Relaxed crystal structures

Ba3Dy4O9 (R32), relaxed in PBE:
{"group": "R32", "cell": {"a": 6.133, "c": 25.607}, "sites": [["Ba", "3a", 0, 0, 0], ["Ba", "6c", 0, 0, 0.4166], ["Dy", "6c", 0, 0, 0.156], ["Dy", "6c", 0, 0, 0.2817], ["O", "9d", 0.5685, 0, 0], ["O", "18f", 0.0143, 0.4403, 0.4439]]}

BaMg(CO3)2 (R-3c), relaxed in PBE:
{"group": "R-3c", "cell": {"a": 5.054, "c": 34.498}, "sites": [["Ba", "6a", 0, 0, 0.25], ["Mg", "6b", 0, 0, 0], ["C", "12c", 0, 0, 0.1311], ["O", "36f", 0.1987, -0.0902, 0.1301]]}
